Relaxed surfaces of SrSiB2O6 (R-3)

Miller indices refer to the conventional cell with roughly a = 4.7 Å, c = 16.0 Å. A slab's termination, or an adsorbate's site, needn't be the most stable one. Unless it was free, the lattice is the bulk crystal's, which may come from another functional.

A (10-14) slab (8 B, 24 O, 4 Si and 4 Sr atoms), relaxed in r2SCAN+rVV10:
40
Lattice="4.6826 0 0 0 7.5777 0 0 0 26.1676" pbc="T T F"
O 4.51 7.351 8.03
O 1.063 3.678 8.354
B 0.081 0.959 8.561
Sr 2.268 6.48 8.694
O 1.445 1.317 8.758
O 3.392 4.118 8.782
Si 2.348 2.75 9.06
B 0.061 4.28 9.067
O 3.794 1.773 9.185
O 0.443 5.192 10.02
O 2.007 2.897 10.715
O 3.274 6.535 11.114
Sr 4.591 1.728 11.613
B 2.366 3.955 11.551
O 1.005 7.051 11.599
Si 0.009 5.585 11.671
O 3.699 4.108 11.79
B 2.342 7.183 11.89
O 1.427 4.635 12.256
O 2.747 0.555 12.791
O 4.277 5.919 13.376
O 0.915 1.839 13.912
B 0 6.869 14.277
O 3.325 2.366 14.378
Si 2.333 0.89 14.497
B 4.658 2.52 14.617
Sr 2.432 4.746 14.555
O 1.337 7.001 14.569
O 3.75 7.517 15.054
O 0.335 3.577 15.453
O 1.899 1.282 16.148
O 3.23 4.701 16.982
B 2.28 2.194 17.101
Si 4.675 3.724 17.107
O 3.632 2.357 17.386
O 0.896 5.157 17.41
Sr 0.074 7.572 17.473
B 2.261 5.515 17.607
O 1.278 2.796 17.813
O 2.514 6.701 18.138

A (10-14) slab (12 B, 36 O, 6 Si and 6 Sr atoms), relaxed in r2SCAN+rVV10 with the first 20 atoms held:
60
Lattice="4.6826 0 0 0 7.5777 0 0 0 31.8499" pbc="T T F"
O 4.286 5.841 13.382
O 0.938 1.877 14.007
B 0 6.832 14.246
Si 2.341 0.895 14.504
O 3.348 2.367 14.488
Sr 2.341 4.684 14.504
O 1.335 7.001 14.521
B 0 2.536 14.763
O 3.744 7.491 15.002
O 0.397 3.527 15.626
O 1.945 1.157 16.223
O 3.279 4.771 16.848
B 2.341 2.148 17.087
Sr 0 0 17.346
Si 0 3.789 17.346
O 1.007 5.261 17.329
O 3.676 2.317 17.362
B 2.341 5.429 17.604
O 1.403 2.807 17.843
O 2.738 6.42 18.468
O 4.531 7.35 8.027
O 1.09 3.683 8.344
B 0.112 0.958 8.554
O 1.488 1.314 8.701
Sr 2.294 6.473 8.682
O 3.415 4.104 8.753
Si 2.379 2.738 9.035
B 0.082 4.279 9.048
O 3.839 1.769 9.205
O 0.438 5.209 9.998
O 2.01 2.877 10.681
O 3.272 6.539 11.134
B 2.365 3.937 11.507
O 1.001 7.044 11.626
Sr 4.633 1.748 11.665
O 3.694 4.096 11.748
Si 0.005 5.571 11.657
B 2.34 7.198 11.9
O 1.417 4.605 12.211
O 2.733 0.605 12.78
O 4.291 4.079 19.07
O 0.924 0.079 19.639
B 0.002 5.064 19.95
O 3.33 0.588 20.102
Sr 2.391 2.936 20.184
O 1.34 5.218 20.224
Si 2.336 6.691 20.193
B 4.659 0.747 20.342
O 3.752 5.723 20.716
O 0.332 1.807 21.169
O 1.903 7.053 21.852
O 3.185 2.915 22.645
B 2.26 0.405 22.802
Si 4.645 1.946 22.815
O 3.609 0.58 23.097
O 0.853 3.37 23.149
Sr 0.047 5.789 23.168
B 2.229 3.726 23.296
O 1.251 1.001 23.506
O 2.493 4.911 23.823
